Relaxed structures: Cmce BaSiN2(010) on Fm-3m NaCl(110)

1 cell of BaSiN2(010) on 2 of NaCl(110), with [100] along [001]; the film is strained by +3.6% and −0.9% in the plane and −1.3% along its normal. The learned potential PET-MAD placed the film on the substrate, for up to three pairs of terminations. DFT then relaxed up to 6 Å on each side of the interface, with the rest of the substrate held and the rest of the film rigid, and the same atoms of each slab alone.

The interface (16 Ba, 20 Cl, 32 N, 20 Na and 16 Si atoms), relaxed in r2SCAN+rVV10:
104
Lattice="0 5.5514 0 -7.8509 0 0 0 0 53.76" pbc="T T F"
Cl -5.883 0 6.592
Cl -1.958 0 6.592
Na -5.893 2.779 6.792
Na -1.967 2.779 6.792
Na -7.845 0.002 8.511
Na -3.919 0.002 8.511
Cl -3.927 2.776 8.605
Cl -0.001 2.776 8.605
Cl -5.887 0 10.531
Cl -1.962 0 10.531
Na -5.892 2.776 10.579
Na -1.966 2.776 10.579
Na -3.926 0 12.514
Na 0 0 12.514
Cl -3.926 2.776 12.514
Cl 0 2.776 12.514
Cl -5.888 0 14.476
Cl -1.963 0 14.476
Na -5.888 2.776 14.476
Na -1.963 2.776 14.476
Na -3.926 0 16.439
Na 0 0 16.439
Cl -3.926 2.776 16.439
Cl 0 2.776 16.439
Cl -5.888 0 18.402
Cl -1.963 0 18.402
Na -5.888 2.776 18.402
Na -1.963 2.776 18.402
Cl -3.926 2.771 20.327
Cl -7.85 2.771 20.381
Na -7.85 5.547 20.397
Na -3.927 5.546 20.38
Na -2.042 2.731 22.345
Cl -5.817 0.021 22.404
Na -5.804 2.801 22.35
Cl -2.035 5.509 22.398
Na -0.005 5.535 24.046
Cl -7.85 2.759 24.155
Cl -3.919 2.763 24.282
Na -3.916 5.539 24.729
Ba -6.28 1.534 26.778
Ba -1.578 3.94 26.777
N -1.361 1.278 27.336
N -6.495 4.191 27.339
N -3.93 5.513 27.345
N -3.927 2.736 27.664
Si -3.034 1.304 27.95
Si -4.823 4.167 27.95
Si -0.863 1.302 29.041
Si -6.993 4.16 29.042
N -7.848 2.728 29.473
N -0.007 5.504 29.636
N -2.531 1.268 29.664
N -5.324 4.201 29.665
Ba -5.346 1.375 30.344
Ba -2.509 4.088 30.345
Ba -1.43 1.333 32.292
Ba -6.421 4.126 32.292
N -6.466 1.339 32.946
N -1.386 4.12 32.947
N -3.927 2.733 33.068
N -3.926 5.508 33.065
Si -4.794 1.344 33.575
Si -3.058 4.12 33.577
Si -6.984 1.343 34.648
Si -0.868 4.12 34.648
N -0.001 2.731 35.158
N 0.001 5.507 35.158
N -5.311 1.345 35.276
N -2.539 4.119 35.278
Ba -2.498 1.358 35.932
Ba -5.356 4.111 35.93
Ba -6.421 1.351 37.903
Ba -1.43 4.109 37.903
N -1.386 1.344 38.559
N -6.466 4.115 38.557
N -3.926 2.732 38.676
N -3.927 5.508 38.68
Si -3.058 1.345 39.188
Si -4.794 4.12 39.186
Si -0.868 1.345 40.259
Si -6.984 4.119 40.26
N 0.001 2.731 40.77
N -0.001 5.507 40.77
N -2.539 1.344 40.889
N -5.311 4.121 40.887
Ba -5.356 1.335 41.542
Ba -2.498 4.133 41.543
Ba -1.407 1.35 43.512
Ba -6.431 4.117 43.511
N -6.441 1.351 44.169
N -1.396 4.128 44.169
N -3.911 2.729 44.27
N -3.929 5.504 44.265
Si -4.77 1.346 44.793
Si -3.066 4.123 44.793
Si -6.939 1.35 45.883
Si -0.898 4.128 45.882
N -7.844 2.738 46.325
N -7.844 5.514 46.328
N -5.267 1.347 46.495
N -2.57 4.126 46.496
Ba -2.285 1.349 47.139
Ba -5.543 4.128 47.13

The strained slab of Cmce BaSiN2(010) alone (16 Ba, 32 N and 16 Si atoms), relaxed in r2SCAN+rVV10:
64
Lattice="0 5.5514 0 -7.8509 0 0 0 0 33.6" pbc="T T F"
Ba -6.248 1.341 6.66
Ba -1.603 4.115 6.66
N -1.354 1.336 7.216
N -6.498 4.114 7.216
N -3.924 2.728 7.401
N -3.928 5.504 7.399
Si -3.026 1.339 7.834
Si -4.826 4.115 7.833
Si -0.857 1.332 8.923
Si -6.995 4.109 8.923
N -7.841 2.713 9.438
N -0.011 5.489 9.442
N -2.523 1.337 9.549
N -5.33 4.114 9.549
Ba -5.343 1.335 10.225
Ba -2.51 4.105 10.226
Ba -1.431 1.321 12.176
Ba -6.423 4.114 12.175
N -6.467 1.327 12.829
N -1.387 4.107 12.831
N -3.927 5.495 12.948
N -3.928 2.72 12.952
Si -4.796 1.331 13.459
Si -3.059 4.108 13.461
Si -6.985 1.331 14.532
Si -0.87 4.108 14.532
N -0.002 2.718 15.042
N -0.001 5.494 15.042
N -5.313 1.332 15.16
N -2.54 4.107 15.162
Ba -2.499 1.345 15.815
Ba -5.357 4.098 15.814
Ba -6.423 1.338 17.787
Ba -1.431 4.096 17.787
N -1.387 1.332 18.443
N -6.467 4.102 18.441
N -3.927 2.719 18.56
N -3.928 5.496 18.564
Si -3.059 1.332 19.072
Si -4.796 4.107 19.07
Si -0.87 1.332 20.143
Si -6.985 4.106 20.143
N -0.001 2.718 20.653
N -0.002 5.494 20.653
N -2.54 1.331 20.773
N -5.313 4.108 20.771
Ba -5.357 1.322 21.425
Ba -2.499 4.121 21.427
Ba -1.409 1.337 23.395
Ba -6.432 4.105 23.395
N -6.443 1.338 24.053
N -1.397 4.116 24.052
N -3.93 5.491 24.149
N -3.912 2.716 24.154
Si -4.771 1.334 24.676
Si -3.068 4.111 24.677
Si -6.94 1.337 25.767
Si -0.899 4.115 25.766
N -7.846 2.725 26.209
N -7.845 5.501 26.212
N -5.268 1.335 26.379
N -2.572 4.114 26.38
Ba -2.287 1.337 27.022
Ba -5.545 4.115 27.014
